Relaxed structures from a DFT study of the reaction O-H* + ZrCl4 → O-ZrCl3* + HCl (first ligand exchange) on Si(100)-(2×1), with one OH and one H on each dimer, and every OH on the same side of the row

They can include metastable forms, forms that only their symmetry keeps from distorting, and reference structures, such as a clean host or a free molecule. Many lattices were held, and may come from another functional. Learned potentials proposed many of the starting structures, and made any amorphous part.

A slab (3 Cl, 23 H, 4 O, 56 Si and 1 Zr atoms), relaxed in r2SCAN+rVV10 with the first 32 atoms held:
87
Lattice="10.8715 0 0 0 10.8715 0 0 0 27.5" pbc="T T F"
H 0.806 0.806 6.006
H 6.239 0.804 6
H 1.912 1.912 6.006
H 7.35 1.914 6
H 3.524 3.524 6.006
H 8.957 3.522 6
H 4.63 4.63 6.006
H 10.068 4.632 6
H 0.804 6.239 6
H 6.242 6.242 6.006
H 7.348 7.348 6.006
H 1.914 7.35 6
H 3.522 8.957 6
H 8.959 8.959 6.006
H 4.632 10.068 6
H 10.066 10.066 6.006
Si 0 0 6.928
Si 5.436 0 6.928
Si 2.718 2.718 6.928
Si 8.154 2.718 6.928
Si 0 5.436 6.928
Si 5.436 5.436 6.928
Si 2.718 8.154 6.928
Si 8.154 8.154 6.928
Si 4.077 1.359 8.287
Si 9.513 1.359 8.287
Si 1.359 4.077 8.287
Si 6.795 4.077 8.287
Si 4.077 6.795 8.287
Si 9.513 6.795 8.287
Si 1.359 9.513 8.287
Si 6.795 9.513 8.287
Si 8.132 0.024 9.645
Si 5.471 2.695 9.636
Si 10.847 2.741 9.642
Si 8.165 5.414 9.645
Si 2.695 5.461 9.64
Si 0.02 8.145 9.644
Si 5.413 8.176 9.644
Si 2.738 10.839 9.641
Si 1.349 1.343 10.908
Si 4.095 4.084 10.9
Si 6.783 6.793 10.931
Si 9.513 9.524 10.932
Si 6.802 1.362 11.082
Si 9.501 4.073 11.075
Si 1.361 6.807 11.07
Si 4.076 9.506 11.084
Si 2.766 2.676 12.173
Si 8.172 8.133 12.233
Si 10.863 0.016 12.269
Si 5.422 5.435 12.263
Si 10.865 5.446 12.443
Si 8.155 2.718 12.497
Si 2.715 8.15 12.492
Si 5.448 10.863 12.467
Si 1.453 3.981 13.576
Si 4.02 1.416 13.713
Si 6.72 4.152 13.736
Si 9.451 6.854 13.737
Si 6.872 9.422 13.696
Si 1.286 9.586 13.73
Si 9.575 1.304 13.79
Si 4.129 6.721 13.778
Si 2.227 0.502 14.931
Si 0.57 2.259 14.896
Si 4.939 3.198 14.946
Si 3.184 4.855 14.895
Si 10.371 8.656 14.945
Si 7.655 5.938 14.955
Si 5.944 7.659 14.966
Si 8.631 10.34 14.96
H 2.584 0.159 16.339
H 5.305 2.836 16.343
H 10.741 8.297 16.345
O 0.375 2.912 16.406
H 8.031 5.564 16.351
O 2.52 5.098 16.458
O 5.452 8.107 16.483
O 8.021 10.627 16.482
H 2.428 6.014 16.757
H 6.019 8.734 16.946
H 8.587 0.193 17.127
Zr 1.096 3.812 17.954
Cl 0.487 6.101 18.361
Cl 3.151 2.829 18.567
Cl 10.567 2.853 19.586
